Relaxed structures: C2/c LaNbO4(22-1) on Fd-3m Si(111)

1 cell of LaNbO4(22-1) on 4 of Si(111), with [1-10] along [1-21]; the film is strained by −0.5% and −4.1% in the plane and +3.4% along its normal. The learned potential PET-MAD placed the film on the substrate, for up to three pairs of terminations. DFT then relaxed up to 6 Å on each side of the interface, with the rest of the substrate held and the rest of the film rigid, and the same atoms of each slab alone.

The interface (4 H, 12 La, 12 Nb, 48 O and 64 Si atoms), relaxed in r2SCAN+rVV10:
140
Lattice="0 6.6516 0 -7.6806 0 0 0 0 60.48" pbc="T T F"
H -7.669 0.006 7.888
H -3.829 0.006 7.888
H -5.749 3.332 7.888
H -1.909 3.332 7.888
Si -7.672 0.004 9.382
Si -3.832 0.004 9.382
Si -5.752 3.33 9.382
Si -1.912 3.33 9.382
Si -5.753 1.111 10.138
Si -1.913 1.111 10.138
Si -7.673 4.437 10.138
Si -3.833 4.437 10.138
Si -5.751 1.112 12.487
Si -1.911 1.112 12.487
Si -7.671 4.438 12.487
Si -3.831 4.438 12.487
Si -7.671 2.22 13.267
Si -3.831 2.22 13.267
Si -5.751 5.546 13.267
Si -1.911 5.546 13.267
Si -3.84 2.217 15.613
Si 0 2.217 15.613
Si -5.76 5.543 15.613
Si -1.92 5.543 15.613
Si -3.84 0 16.397
Si 0 0 16.397
Si -5.76 3.326 16.397
Si -1.92 3.326 16.397
Si -3.84 0 18.749
Si 0 0 18.749
Si -5.76 3.326 18.749
Si -1.92 3.326 18.749
Si -5.76 1.109 19.533
Si -1.92 1.109 19.533
Si -3.84 4.434 19.533
Si 0 4.434 19.533
Si -5.76 1.109 21.885
Si -1.92 1.109 21.885
Si -3.84 4.434 21.885
Si 0 4.434 21.885
Si -3.84 2.217 22.669
Si 0 2.217 22.669
Si -5.76 5.543 22.669
Si -1.92 5.543 22.669
Si -3.84 2.217 25.02
Si 0 2.217 25.02
Si -5.76 5.543 25.02
Si -1.92 5.543 25.02
Si -3.84 0 25.804
Si 0 0 25.804
Si -5.76 3.326 25.804
Si -1.92 3.326 25.804
Si -3.851 6.642 28.125
Si -5.758 3.348 28.174
Si -1.904 3.34 28.175
Si -0.02 6.622 28.17
Si -5.772 1.105 28.857
Si -1.95 1.107 28.899
Si -3.821 4.454 28.961
Si -7.673 4.423 29.065
Si -5.721 1.12 31.164
Si -2.062 1.188 31.235
Si -3.845 4.505 31.32
Si -7.586 4.477 31.506
Si -0.024 2.096 31.941
Si -3.966 2.319 32.135
Si -1.908 5.636 32.105
Si -5.65 5.699 32.261
O -0.02 1.416 33.505
O -1.975 5.837 33.84
La -3.393 1.096 34.899
O -2.923 3.464 35.028
O -0.01 3.467 34.991
La -5.355 4.298 35.038
Nb -1.463 4.545 35.24
Nb -7.347 1.232 35.31
O -5.572 1.939 35.506
O -7.164 6.026 35.657
O -1.389 1.348 36.071
O -3.8 5.782 36.308
O -1.454 4.641 37.107
O -3.775 1.67 37.46
O -5.749 4.014 37.462
O -7.053 1.488 37.696
Nb -5.386 2.317 38.145
La -7.351 5.754 38.241
Nb -3.522 5.868 38.19
La -1.657 2.453 38.282
O -1.947 0.071 38.762
O -3.364 4.177 38.937
O -5.144 6.542 38.906
O -0.07 3.793 39.663
O -5.198 2.452 39.988
O -2.064 2.029 40.687
O -0.069 6.347 40.675
O -3.405 6.191 40.985
Nb -1.732 0.331 41.341
La -3.683 3.791 41.382
La -5.601 0.536 41.452
Nb -7.553 3.996 41.496
O -5.881 4.786 41.849
O -7.213 2.3 42.15
O -1.537 4.63 42.16
O -4.082 1.873 42.847
O -1.53 0.532 43.171
O -6.076 0.109 43.871
O -4.081 4.427 43.858
O -7.417 4.271 44.168
Nb -5.744 5.062 44.524
La -0.015 1.871 44.566
La -1.933 5.268 44.635
Nb -3.885 2.076 44.679
O -2.213 2.866 45.033
O -3.545 0.38 45.334
O -5.55 2.71 45.344
O -0.414 6.604 46.03
O -5.542 5.264 46.355
O -0.416 2.52 47.044
O -2.307 4.873 47.068
O -3.684 2.366 47.34
La -3.999 6.601 47.725
Nb -2.034 3.177 47.758
La -5.901 3.311 47.804
Nb -0.199 0.117 47.862
O -6.207 0.908 48.12
O -1.855 0.782 48.552
O -7.516 5.069 48.55
O -4.281 4.625 49.112
O -1.743 3.314 49.603
O -4.286 0.667 50.173
O -6.424 2.892 50.159
O -0.043 0.343 50.48
Nb -6.042 1.188 50.917
La -2.266 1.334 50.911
La -0.134 4.701 50.871
Nb -4.035 4.769 50.959
O -2.405 5.648 51.414
O -5.664 5.488 51.566
O -3.715 3.119 51.656
O -6.22 1.56 52.608

The strained slab of C2/c LaNbO4(22-1) alone (12 La, 12 Nb and 48 O atoms), relaxed in r2SCAN+rVV10:
72
Lattice="0 6.6516 0 -7.6806 0 0 0 0 33.6" pbc="T T F"
O -7.174 0.862 7.144
O -1.877 5.944 8.14
O -7.656 3.558 8.2
O -3.225 3.421 8.335
Nb -7.298 1.208 8.833
Nb -1.594 4.283 8.827
La -3.359 1.063 8.866
La -5.502 4.329 8.905
O -5.595 2.022 9.266
O -1.351 1.774 9.614
O -6.89 6.154 9.597
O -3.87 5.723 10.176
O -1.36 4.438 10.681
O -3.794 1.622 11.231
O -5.779 3.978 11.251
O -7.108 1.489 11.666
Nb -5.437 2.276 11.948
La -7.408 5.738 11.979
Nb -3.597 5.863 12.025
La -1.64 2.45 12.062
O -1.957 0.038 12.445
O -3.339 4.169 12.722
O -5.21 6.54 12.738
O -0.088 3.792 13.45
O -5.216 2.451 13.774
O -2.082 2.028 14.473
O -0.087 6.346 14.461
O -3.423 6.19 14.771
Nb -1.75 0.33 15.127
La -5.619 0.535 15.238
La -3.701 3.79 15.168
Nb -7.571 3.994 15.282
O -5.899 4.785 15.635
O -7.231 2.299 15.936
O -1.556 4.629 15.946
O -4.1 1.872 16.633
O -1.548 0.531 16.957
O -4.099 4.426 17.644
O -6.094 0.108 17.657
O -7.435 4.27 17.954
Nb -5.763 5.061 18.31
La -0.033 1.87 18.352
La -1.951 5.266 18.421
Nb -3.903 2.075 18.465
O -2.231 2.865 18.819
O -3.563 0.379 19.12
O -5.568 2.709 19.13
O -0.432 6.603 19.816
O -5.561 5.263 20.141
O -0.434 2.519 20.829
O -2.325 4.872 20.854
O -3.702 2.365 21.126
Nb -2.052 3.176 21.544
La -4.017 6.6 21.511
Nb -0.217 0.116 21.648
La -5.919 3.31 21.59
O -6.226 0.907 21.906
O -1.873 0.781 22.338
O -7.534 5.068 22.337
O -4.299 4.623 22.898
O -1.761 3.313 23.389
O -6.443 2.891 23.945
O -4.304 0.666 23.959
O -0.061 0.342 24.265
Nb -6.06 1.187 24.703
La -2.284 1.333 24.696
La -0.152 4.7 24.657
Nb -4.053 4.768 24.745
O -2.423 5.647 25.2
O -3.733 3.118 25.442
O -5.683 5.487 25.352
O -6.238 1.559 26.394
